Relaxed structures from a DFT study of N on P's site next to interstitial H in GaP (F-43m)

They can include metastable forms and reference structures, such as a clean host or a free molecule. Learned potentials proposed many of the starting structures, and made any amorphous part.

A periodic cell (Ga128HNP127, charge +1), relaxed in DD-r2SCAN (10.7% exact exchange):
257
Lattice="-10.888 10.888 10.888 10.888 -10.888 10.888 10.888 10.888 -10.888" pbc="T T T"
P 9.525 12.246 -9.523
Ga 8.197 10.868 -8.146
P 9.547 9.514 -6.792
P 6.814 12.208 -6.795
Ga 8.17 8.162 -5.44
Ga 5.463 10.868 -5.413
Ga 8.162 13.61 -5.448
P 17.691 4.078 -4.072
P 9.529 6.803 -4.081
P 6.818 9.514 -4.062
P 4.086 12.246 -4.084
P 9.524 12.249 -4.086
P 6.801 14.964 -4.088
Ga 13.587 5.497 -2.775
Ga 5.438 2.719 -2.721
Ga 8.15 5.452 -2.73
Ga 5.438 8.162 -2.714
Ga 10.879 8.182 -2.73
Ga 2.724 10.889 -2.72
Ga 8.169 10.893 -2.714
Ga 5.442 13.608 -2.72
Ga 2.724 16.33 -2.723
P 1.362 1.359 -1.361
P 4.081 4.084 -1.362
P 9.509 4.088 -1.366
P 14.989 4.128 -1.405
P 6.799 6.804 -1.355
P 12.243 6.822 -1.366
P 4.08 9.527 -1.357
P 9.527 9.532 -1.355
P 1.36 12.247 -1.36
P 6.804 12.252 -1.357
P 4.084 14.971 -1.36
P 17.627 1.356 -1.28
Ga 13.248 3.083 -0.362
Ga 0.001 0.001 0.002
Ga 10.878 -0.006 0.031
Ga 2.721 2.723 0
Ga 8.15 2.723 0
Ga -0.002 5.442 0.003
Ga 5.438 5.443 0.004
Ga 10.835 5.497 -0.023
Ga 2.718 8.164 0.002
Ga 8.152 8.179 -0.003
Ga 0 10.884 0.001
Ga 5.44 10.891 0.001
Ga 2.721 13.611 0
Ga 16.276 0.055 0.211
H 14.621 1.71 1.012
P 17.702 -1.371 1.402
P 12.329 -1.295 1.366
P 4.084 1.362 1.36
P 9.513 1.361 1.361
P 17.627 4.003 1.366
P 1.362 4.083 1.363
P 6.801 4.083 1.366
P 12.204 4.128 1.38
P 4.08 6.804 1.364
P 9.507 6.825 1.374
P 1.351 9.516 1.364
P 6.799 9.532 1.365
P -1.361 12.247 1.359
P 4.081 12.25 1.363
P 1.359 14.972 1.36
N 15.21 1.121 1.601
Ga 10.931 -2.683 2.72
Ga 2.722 0.003 2.719
Ga 8.157 -0.006 2.728
Ga 13.82 0.055 2.667
Ga 16.276 2.512 2.667
Ga 0.001 2.72 2.721
Ga 5.44 2.723 2.73
Ga 10.878 2.692 2.727
Ga 2.722 5.443 2.727
Ga 8.161 5.439 2.729
Ga 13.64 5.454 2.728
Ga -0.014 8.148 2.722
Ga 5.444 8.162 2.723
Ga 10.893 8.17 2.73
Ga -2.719 10.887 2.723
Ga 2.72 10.88 2.719
Ga 8.169 10.888 2.723
Ga 0.001 13.607 2.717
Ga 5.451 13.611 2.719
Ga -2.719 16.324 2.717
Ga 2.725 16.331 2.717
Ga 0.007 19.05 2.717
P 12.329 1.356 4.018
P 14.975 4.003 4.018
P 6.812 -4.081 4.084
P 12.255 -4.077 4.079
P 4.087 -1.356 4.078
P 9.539 -1.355 4.077
P 15.011 -1.371 4.093
P 1.364 1.364 4.083
P 6.805 1.362 4.087
P -1.367 4.076 4.079
P 4.085 4.092 4.094
P 9.537 4.078 4.082
P 1.359 6.803 4.088
P 6.805 6.807 4.091
P 12.254 6.795 4.082
P -1.363 9.519 4.084
P 4.082 9.523 4.083
P 9.525 9.526 4.091
P 1.36 12.244 4.079
P 6.808 12.25 4.083
P -1.361 14.966 4.078
P 4.087 14.971 4.079
P -4.07 17.672 4.096
P 1.366 17.692 4.078
Ga 10.89 -5.441 5.443
Ga 2.718 -2.709 5.431
Ga 8.176 -2.72 5.442
Ga 13.61 -2.718 5.44
Ga 0.007 0.005 5.448
Ga 5.444 0 5.448
Ga 10.931 0.002 5.405
Ga 2.723 2.725 5.446
Ga 8.17 2.72 5.446
Ga 13.61 2.721 5.444
Ga -0.004 5.441 5.443
Ga 10.891 5.44 5.449
Ga 16.329 5.4 5.405
Ga -2.724 8.156 5.442
Ga 2.724 8.164 5.449
Ga 13.612 8.161 5.446
Ga -5.444 10.887 5.448
Ga 0.005 10.881 5.44
Ga 5.449 10.882 5.436
Ga -2.736 13.613 5.431
Ga 2.721 13.611 5.429
Ga -5.45 16.324 5.448
Ga -0.009 16.34 5.428
Ga 5.444 5.457 5.462
Ga 8.164 8.168 5.454
Ga 10.874 10.888 5.462
P 12.246 -6.805 6.806
P 4.095 -4.063 6.786
P 9.528 -4.084 6.806
P 14.97 -4.08 6.802
P 1.366 -1.356 6.806
P 6.812 -1.362 6.803
P 12.255 -1.357 6.8
P 4.085 1.363 6.806
P 9.555 1.357 6.78
P 1.36 4.085 6.806
P 6.809 4.084 6.807
P 12.253 4.079 6.805
P -1.361 6.804 6.806
P 4.086 6.83 6.834
P 9.527 6.804 6.806
P 14.974 6.776 6.78
P -4.083 9.519 6.803
P 1.366 9.528 6.815
P 6.798 9.533 6.818
P 12.247 9.523 6.807
P -6.808 12.247 6.806
P -1.381 12.237 6.786
P 4.082 12.249 6.792
P 9.501 12.245 6.834
P -4.089 14.966 6.806
P 1.355 14.976 6.788
Ga -0.053 13.633 8.114
Ga 10.886 -8.169 8.168
Ga 8.171 -5.448 8.17
Ga 13.607 -5.443 8.165
Ga 5.451 -2.718 8.171
Ga 10.89 -2.721 8.163
Ga 2.725 0.005 8.167
Ga 8.184 0 8.153
Ga -0.002 2.725 8.165
Ga 5.448 2.722 8.167
Ga 10.89 2.719 8.165
Ga -2.724 5.442 8.163
Ga 2.724 5.445 8.168
Ga 8.164 5.447 8.169
Ga -5.444 8.148 8.153
Ga 0.003 8.161 8.17
Ga 5.441 8.205 8.21
Ga 10.884 8.167 8.169
Ga -8.166 10.884 8.167
Ga -2.727 10.881 8.171
Ga 2.752 10.882 8.156
Ga 8.126 10.89 8.21
Ga 5.449 13.58 8.157
P 9.526 -6.809 9.532
P 6.803 -4.093 9.533
P 12.246 -4.083 9.527
P 4.087 -1.357 9.527
P 9.528 -1.365 9.526
P 1.359 1.362 9.526
P 6.816 1.358 9.518
P -1.361 4.085 9.527
P 4.084 4.082 9.527
P 9.527 4.083 9.525
P -4.079 6.803 9.526
P 1.365 6.805 9.532
P 6.801 6.811 9.534
P 12.248 6.805 9.525
P -6.803 9.516 9.518
P -1.351 9.528 9.533
P 9.521 9.531 9.534
P -4.087 12.244 9.527
P 1.316 12.23 9.483
P 4.087 9.593 9.608
Ga 8.165 -8.167 10.889
Ga 5.449 -5.434 10.919
Ga 2.721 -2.707 10.888
Ga 8.167 -2.727 10.89
Ga 0.001 0.005 10.892
Ga 5.451 0.004 10.887
Ga -2.721 2.725 10.89
Ga 2.721 2.722 10.888
Ga 8.167 2.72 10.885
Ga -5.44 5.443 10.889
Ga 0.002 5.445 10.891
Ga 5.442 5.442 10.89
Ga 10.886 5.445 10.886
Ga -8.165 8.164 10.885
Ga -2.718 8.164 10.891
Ga 2.722 8.167 10.889
Ga 8.162 8.17 10.888
Ga -5.448 10.88 10.887
P 4.082 -4.07 12.249
P 6.808 -1.361 12.248
P 4.081 1.359 12.248
P 6.804 4.08 12.247
P -6.803 6.804 12.247
P 9.524 6.808 12.249
P -9.524 9.527 12.247
P -4.083 9.523 12.248
P 9.501 -4.112 12.253
P 1.36 -1.357 12.254
P -1.361 1.363 12.252
P -4.073 4.092 12.252
P 1.36 4.082 12.251
P -1.333 6.83 12.253
P 4.086 6.806 12.252
Ga 8.126 -5.488 13.608
Ga 5.449 -2.713 13.616
Ga 2.72 0.004 13.618
Ga 0 2.722 13.615
Ga 5.44 2.721 13.607
Ga 2.724 5.442 13.609
Ga -2.704 5.457 13.61
Ga 5.463 8.135 13.63
Ga -5.444 8.162 13.611
P 6.798 -4.096 14.965
P 4.082 -1.361 14.975
P 1.351 1.358 14.982
P 6.799 1.357 14.966
P -1.36 4.084 14.976
P 4.08 4.08 14.971
Ga -2.721 2.72 16.337
Ga 2.718 2.72 16.334
Ga -5.437 5.439 16.328

A periodic cell (Ga128HNP127, net moment 1 μB), relaxed in DD-r2SCAN (10.7% exact exchange):
257
Lattice="-10.888 10.888 10.888 10.888 -10.888 10.888 10.888 10.888 -10.888" pbc="T T T"
P 9.532 9.442 -6.879
P 6.811 12.237 -6.81
Ga 8.169 8.163 -5.453
Ga 10.878 10.838 -5.493
Ga 10.912 5.419 -5.409
Ga 5.446 10.886 -5.445
Ga 8.163 13.602 -5.447
Ga 5.426 16.333 -5.424
P 12.265 4.066 -4.057
P 4.112 6.802 -4.111
P 9.531 6.801 -4.085
P 6.81 9.522 -4.088
P 12.244 9.521 -4.09
P 4.083 12.249 -4.082
P 9.53 12.219 -4.111
P 6.803 14.967 -4.082
P 4.054 17.69 -4.053
Ga 5.445 2.725 -2.727
Ga 10.883 2.715 -2.711
Ga 16.329 2.733 -2.725
Ga 2.741 5.445 -2.739
Ga 8.168 5.445 -2.722
Ga 13.616 5.448 -2.711
Ga 5.446 8.165 -2.727
Ga 10.886 8.164 -2.722
Ga 2.718 10.893 -2.72
Ga 8.167 10.885 -2.727
Ga 5.438 13.613 -2.72
Ga 2.672 16.342 -2.672
P 6.801 1.36 -1.361
P 12.244 1.36 -1.354
P 17.685 1.375 -1.368
P 4.083 4.079 -1.362
P 9.523 4.083 -1.357
P 14.971 4.087 -1.354
P 1.371 6.802 -1.371
P 6.804 6.804 -1.361
P 12.248 6.809 -1.357
P 4.083 9.527 -1.365
P 9.528 9.527 -1.361
P 6.805 12.248 -1.365
P 1.356 12.257 -1.355
P 4.075 14.976 -1.355
P 1.286 17.688 -1.275
Ga 5.438 -0.003 0.002
Ga 10.886 -0.002 0.006
Ga 16.29 0.042 -0.014
Ga 2.718 2.714 -0.002
Ga 8.162 2.72 0.003
Ga 13.593 2.739 0.003
Ga 0.006 5.444 -0.004
Ga 5.443 5.439 0
Ga 10.881 5.451 0.002
Ga 2.724 8.164 -0.003
Ga 8.165 8.167 0
Ga -0.002 10.888 0.002
Ga 5.446 10.885 -0.003
Ga 2.726 13.606 0.002
Ga 2.712 19.051 0.003
Ga -0.044 16.375 0.232
P 17.641 -1.309 1.339
P 6.804 -1.361 1.363
P 12.249 -1.361 1.366
P 4.054 1.331 1.365
P 9.525 1.361 1.365
P 14.945 1.387 1.367
P 20.411 1.358 1.358
P 1.361 4.079 1.359
P 6.794 4.072 1.365
P 12.237 4.094 1.366
P 4.083 6.802 1.36
P 9.523 6.809 1.365
P 1.36 9.523 1.358
P 6.805 9.526 1.362
P 4.086 12.245 1.361
P -1.357 12.251 1.366
P 1.388 14.944 1.406
P 4.08 17.689 1.366
P 1.286 20.33 1.367
N -1.052 17.383 1.671
Ga 10.888 -2.718 2.728
Ga 2.672 -0.05 2.712
Ga 8.165 0 2.727
Ga 13.61 0 2.727
Ga 19.055 -0.018 2.706
Ga -0.004 2.718 2.718
Ga 5.426 2.703 2.721
Ga 10.886 2.722 2.726
Ga 16.331 2.721 2.727
Ga -2.726 5.444 2.728
Ga 2.721 5.44 2.721
Ga 8.162 5.438 2.723
Ga 13.609 5.445 2.726
Ga -0.007 8.164 2.716
Ga 5.446 8.16 2.721
Ga 10.894 8.17 2.723
Ga -2.72 10.888 2.721
Ga 2.728 10.877 2.718
Ga 8.171 10.886 2.721
Ga 0.024 13.575 2.747
Ga 5.455 13.603 2.718
Ga 2.756 16.307 2.747
Ga -2.491 16.375 2.679
Ga -0.044 18.822 2.679
P -3.998 17.688 4.009
P 6.808 -4.079 4.083
P 12.252 -4.081 4.084
P 4.075 -1.367 4.079
P 9.53 -1.351 4.094
P 14.983 -1.367 4.078
P 1.351 1.346 4.074
P 6.803 1.36 4.087
P 12.248 1.364 4.092
P -1.363 4.079 4.084
P 4.079 4.075 4.083
P 9.525 4.083 4.087
P 14.967 4.083 4.092
P -4.094 6.802 4.094
P 1.349 6.8 4.072
P 6.804 6.801 4.084
P 12.249 6.807 4.087
P -1.365 9.523 4.083
P 4.083 9.52 4.079
P 9.531 9.527 4.084
P 1.377 12.223 4.1
P 6.811 12.248 4.079
P -4.078 12.257 4.079
P -1.317 14.944 4.11
P 4.109 14.954 4.1
P 1.388 17.648 4.11
Ga 10.892 -5.443 5.444
Ga 2.726 -2.724 5.449
Ga 8.168 -2.718 5.447
Ga 13.618 -2.72 5.441
Ga 5.438 -0.002 5.441
Ga 2.716 2.709 5.439
Ga -0.002 5.44 5.444
Ga 5.443 5.439 5.445
Ga 10.884 5.448 5.448
Ga -2.726 8.164 5.447
Ga 2.705 8.164 5.427
Ga 8.164 8.168 5.443
Ga -5.443 10.893 5.441
Ga 5.44 10.891 5.433
Ga -2.72 13.606 5.449
Ga -5.395 16.342 5.395
Ga 5.454 -5.44 5.451
Ga 10.886 0.017 5.464
Ga 8.163 2.725 5.452
Ga 13.604 2.727 5.457
Ga -0.005 10.877 5.451
Ga 2.73 13.602 5.452
P 6.811 -6.801 6.806
P 4.086 -4.083 6.809
P 9.53 -4.082 6.806
P 6.805 -1.357 6.806
P 12.253 -1.359 6.806
P 4.083 1.36 6.806
P 9.53 1.389 6.835
P 1.36 4.075 6.802
P 6.811 4.089 6.818
P 12.239 4.092 6.82
P -1.363 6.802 6.806
P 4.056 6.8 6.779
P 9.523 6.808 6.808
P -4.087 9.527 6.806
P 1.356 9.52 6.806
P 6.797 9.535 6.791
P 12.243 9.521 6.818
P -6.805 12.249 6.806
P -1.362 12.245 6.809
P 4.087 12.245 6.809
P -4.078 14.976 6.798
Ga -0.002 2.703 8.149
Ga 5.402 8.18 8.125
Ga 8.151 10.93 8.125
Ga 10.893 -8.167 8.166
Ga 8.171 -5.443 8.169
Ga 5.446 -2.719 8.169
Ga 10.892 -2.721 8.166
Ga 2.718 -0.002 8.161
Ga 8.167 0.006 8.169
Ga 5.446 2.723 8.169
Ga 10.878 2.771 8.216
Ga -2.723 5.44 8.166
Ga 2.722 5.439 8.166
Ga 8.167 5.46 8.184
Ga -5.45 8.165 8.169
Ga -0.002 8.16 8.169
Ga 10.871 8.164 8.184
Ga -8.167 10.886 8.169
Ga -2.725 10.885 8.169
Ga 2.71 10.891 8.163
P 9.531 -6.806 9.527
P 6.805 -4.083 9.528
P 4.083 -1.357 9.527
P 9.528 -1.361 9.527
P 1.365 1.36 9.526
P 6.81 1.366 9.532
P -1.358 4.072 9.517
P 4.095 4.089 9.533
P -4.084 6.804 9.527
P 1.361 6.801 9.527
P 6.753 6.828 9.476
P -6.811 9.522 9.532
P -1.361 9.526 9.528
P 4.069 9.535 9.52
P 9.504 9.578 9.476
P -9.533 12.237 9.533
P 9.532 4.158 9.613
Ga 8.019 8.313 10.741
Ga 8.164 -8.165 10.887
Ga 5.446 -5.443 10.894
Ga 2.724 -2.718 10.891
Ga 8.165 -2.722 10.888
Ga 0.004 0 10.888
Ga 5.446 0.006 10.89
Ga -2.72 2.72 10.885
Ga 2.73 2.725 10.886
Ga 8.169 2.732 10.891
Ga -5.445 5.445 10.89
Ga 0 5.438 10.884
Ga 5.461 5.46 10.89
Ga -2.723 8.167 10.888
Ga 2.72 8.168 10.887
Ga 10.871 10.87 10.89
H 9.234 7.097 11.957
P 9.523 -4.087 12.246
P -1.358 1.361 12.248
P -4.08 4.083 12.246
P 1.364 4.083 12.247
P -1.358 6.809 12.246
P 4.086 6.808 12.246
P 6.804 -6.806 12.254
P 4.083 -4.082 12.253
P 1.371 -1.351 12.253
P 6.804 -1.361 12.251
P 4.112 1.389 12.253
P 6.89 4.158 12.255
Ga 5.443 -2.721 13.615
Ga 2.741 0.017 13.609
Ga 0.004 2.722 13.609
Ga 5.493 2.771 13.6
Ga 2.725 5.448 13.606
Ga -2.721 5.451 13.604
Ga -5.445 8.164 13.609
Ga 5.461 8.164 13.594
P 4.083 -1.36 14.975
P 1.369 1.364 14.971
P -1.357 4.094 14.96
P 4.097 4.092 14.962
Ga 2.718 -2.72 16.34
Ga 0.005 0 16.333
Ga -2.72 2.739 16.315
Ga 2.734 2.727 16.327
P -1.356 1.387 17.667
P 1.369 4.083 17.69

A periodic cell (Ga128HNP127, charge -1), relaxed in DD-r2SCAN (10.7% exact exchange):
257
Lattice="-10.888 10.888 10.888 10.888 -10.888 10.888 10.888 10.888 -10.888" pbc="T T T"
P 12.244 9.527 -9.527
Ga 10.882 8.164 -8.165
Ga 8.164 10.891 -8.163
P 12.246 6.807 -6.802
P 9.524 9.527 -6.803
P 6.804 12.255 -6.803
Ga 10.884 5.441 -5.443
Ga 8.163 8.163 -5.44
Ga 5.448 10.888 -5.438
Ga 5.441 16.331 -5.442
P 12.251 4.113 -4.053
P 9.526 6.797 -4.086
P 6.811 9.528 -4.074
P 4.084 12.255 -4.083
Ga 10.884 2.723 -2.725
Ga 16.324 2.735 -2.714
Ga 8.159 5.44 -2.726
Ga 13.596 5.501 -2.665
Ga 5.442 8.16 -2.726
Ga 10.885 8.16 -2.723
Ga 2.728 10.89 -2.721
Ga 8.195 10.879 -2.707
Ga 5.454 13.603 -2.715
P 12.246 1.364 -1.358
P 17.689 1.367 -1.36
P 4.079 4.075 -1.367
P 9.526 4.08 -1.369
P 14.962 4.097 -1.351
P 6.796 6.799 -1.367
P 4.089 9.529 -1.359
P 9.559 9.514 -1.365
P 6.819 12.244 -1.356
P 4.084 14.972 -1.366
P 12.249 6.885 -1.281
Ga 5.444 -0.001 -0.001
Ga 10.882 0.001 -0.002
Ga 16.332 0.002 0.001
Ga 21.77 0.002 -0.001
Ga 2.72 2.718 -0.002
Ga 8.163 2.726 -0.003
Ga 13.606 2.728 0.009
Ga 0.003 5.446 0.001
Ga 5.442 5.44 -0.006
Ga 10.885 5.442 -0.006
Ga 8.195 8.146 -0.02
Ga 2.728 8.162 -0.003
Ga 0.005 10.893 -0.005
Ga 5.467 10.878 0.01
Ga 2.728 13.609 -0.002
Ga 0.002 16.333 -0.002
Ga 10.928 10.569 0.319
P 9.559 6.801 1.348
P 6.806 -1.361 1.361
P 12.244 -1.361 1.361
P 17.694 -1.361 1.361
P 4.085 1.362 1.362
P 9.524 1.363 1.362
P 14.972 1.362 1.362
P 1.364 4.083 1.362
P 6.811 4.092 1.362
P 12.254 4.092 1.364
P -1.359 6.806 1.362
P 4.089 6.807 1.363
P 1.365 9.527 1.361
P 6.843 9.527 1.361
H 9.962 9.527 1.361
P -1.359 12.248 1.36
P 4.089 12.248 1.36
P 1.364 14.971 1.36
P 6.811 14.962 1.36
Ga 10.928 8.485 2.403
Ga 5.444 -2.721 2.724
Ga 10.882 -2.723 2.725
Ga 2.721 0.001 2.723
Ga 8.164 0.003 2.725
Ga 13.609 0.001 2.723
Ga 0.002 2.721 2.725
Ga 5.448 2.727 2.723
Ga 10.891 2.731 2.717
Ga 16.326 2.732 2.726
Ga -2.721 5.444 2.725
Ga 2.728 5.445 2.724
Ga 8.195 5.459 2.713
Ga 13.589 5.484 2.74
Ga 0.005 8.161 2.727
Ga 5.467 8.176 2.712
Ga 2.728 10.892 2.726
Ga 8.195 10.908 2.742
Ga 0.003 13.608 2.721
Ga 5.442 13.614 2.728
Ga 2.72 16.336 2.725
P 12.2 6.923 3.965
P 6.801 -4.082 4.089
P 4.084 -1.36 4.084
P 9.52 -1.361 4.091
P 14.973 -1.36 4.084
P 1.361 1.36 4.086
P 6.804 1.363 4.089
P 12.249 1.364 4.082
P -1.359 4.081 4.086
P 4.084 4.082 4.089
P 9.535 4.091 4.081
P 14.962 4.097 4.078
P -4.08 6.802 4.086
P 1.361 6.794 4.095
P 6.819 6.81 4.078
P -1.359 9.526 4.082
P 4.089 9.526 4.082
P 9.559 9.54 4.087
P 1.366 12.258 4.092
P 6.796 12.256 4.09
P -1.363 14.965 4.081
P 4.079 14.979 4.089
Ga 10.884 -5.445 5.448
Ga 13.608 -2.724 5.44
Ga 10.89 0.002 5.443
Ga 8.173 2.731 5.441
Ga 13.61 2.734 5.442
Ga 5.454 5.451 5.437
Ga 10.908 5.517 5.371
Ga 13.589 8.148 5.404
Ga -2.721 8.164 5.444
Ga 2.728 8.164 5.443
Ga 8.195 8.175 5.429
Ga 0.003 10.887 5.442
Ga 5.442 10.894 5.448
Ga -2.73 13.602 5.436
Ga 8.159 13.614 5.448
Ga 5.436 -5.436 5.457
Ga 2.718 -2.713 5.451
Ga 8.154 -2.719 5.458
Ga 0.003 -0.005 5.453
Ga 5.438 0.004 5.454
Ga -2.715 2.719 5.453
Ga 2.722 2.72 5.456
Ga 0.005 5.423 5.466
Ga 2.719 13.63 5.464
P 6.801 -6.798 6.812
P 4.074 -4.073 6.819
P 9.525 -4.08 6.811
P 14.967 -4.089 6.797
P 1.366 -1.358 6.814
P 6.787 -1.361 6.826
P 12.252 -1.36 6.805
P -1.353 1.359 6.813
P 4.074 1.356 6.819
P 9.529 1.364 6.803
P 1.352 4.047 6.841
P -4.082 4.082 6.807
P 6.806 4.084 6.804
P 12.24 4.119 6.769
P -1.359 6.802 6.807
P 4.084 6.8 6.806
P 9.535 6.807 6.798
P 14.962 6.81 6.792
P -4.101 9.528 6.784
P 1.364 9.526 6.805
P 6.811 9.526 6.797
P -1.363 12.247 6.799
P 4.079 12.255 6.813
P -4.087 14.964 6.798
Ga 13.607 -5.464 8.146
Ga 10.893 2.743 8.145
Ga 10.884 -8.163 8.165
Ga 8.159 -5.436 8.174
Ga 5.409 -2.711 8.204
Ga 10.891 -2.721 8.168
Ga 2.701 0.018 8.206
Ga 8.167 0.003 8.166
Ga 0.02 2.649 8.239
Ga 5.441 2.724 8.165
Ga -2.715 5.436 8.169
Ga 2.722 5.433 8.168
Ga 8.173 5.447 8.158
Ga 13.61 5.446 8.155
Ga -5.45 8.163 8.156
Ga 0.002 8.164 8.167
Ga 5.448 8.166 8.161
Ga 10.891 8.171 8.158
Ga -2.734 10.885 8.153
Ga 2.72 10.891 8.17
Ga 8.163 10.891 8.162
Ga -5.452 13.602 8.154
P 9.525 -6.799 9.53
P 6.797 -4.074 9.536
P 12.254 -4.092 9.518
P 9.529 -1.36 9.528
P 6.808 1.364 9.524
P 12.249 1.372 9.516
P -1.353 4.076 9.529
P 4.074 4.07 9.533
P 9.529 4.085 9.524
P -4.084 6.803 9.522
P 1.361 6.802 9.528
P 6.804 6.8 9.525
P 12.249 6.806 9.524
P -6.804 9.526 9.526
P -1.368 9.527 9.52
P 4.085 9.527 9.526
P 9.524 9.527 9.525
P -4.087 12.248 9.521
P 4.04 -1.354 9.575
P 1.312 1.243 9.645
Ga 8.154 -8.152 10.891
Ga 5.409 -5.406 10.899
Ga 8.165 -2.717 10.894
Ga 5.44 0.007 10.881
Ga -2.693 2.707 10.897
Ga 2.701 2.682 10.87
Ga 8.167 2.722 10.886
Ga -5.44 5.439 10.888
Ga 0.003 5.435 10.893
Ga 5.438 5.434 10.885
Ga -8.167 8.166 10.887
Ga -2.724 8.164 10.885
Ga 2.721 8.165 10.888
Ga 8.164 8.163 10.886
Ga 2.603 -2.531 11.079
P 9.52 -9.519 12.249
P 6.787 -6.784 12.249
N 1.517 -1.361 12.249
P 6.8 -1.361 12.249
P 4.04 1.313 12.242
P 1.366 4.074 12.247
P 6.787 4.062 12.25
P -6.803 6.804 12.249
P -1.364 6.803 12.249
P 4.084 6.804 12.248
P 9.52 6.797 12.25
P 4.04 -4.035 12.256
P -1.329 1.365 12.262
Ga 2.603 -0.19 13.42
Ga 5.44 -2.729 13.617
Ga 8.165 -0.005 13.605
Ga -0.003 2.724 13.617
Ga 5.409 2.684 13.6
Ga -2.725 5.44 13.613
Ga 2.718 5.438 13.602
Ga 8.154 5.43 13.607
Ga 5.444 8.164 13.609
P 4.04 -1.368 14.923
P 1.361 1.282 14.892
P 6.797 1.352 14.963
P -1.362 4.087 14.98
P 4.074 4.069 14.961
P 1.358 6.802 14.969
P 6.801 6.799 14.971
Ga -0.003 0.007 16.334
Ga 5.409 -0.01 16.294
Ga 2.708 2.665 16.275
Ga 5.436 5.431 16.324
P 1.366 -1.363 17.684
P -1.362 1.369 17.697
P 4.074 1.351 17.679
P 1.363 4.053 17.663
Ga 2.718 -0.009 19.048
P 1.358 1.359 20.412
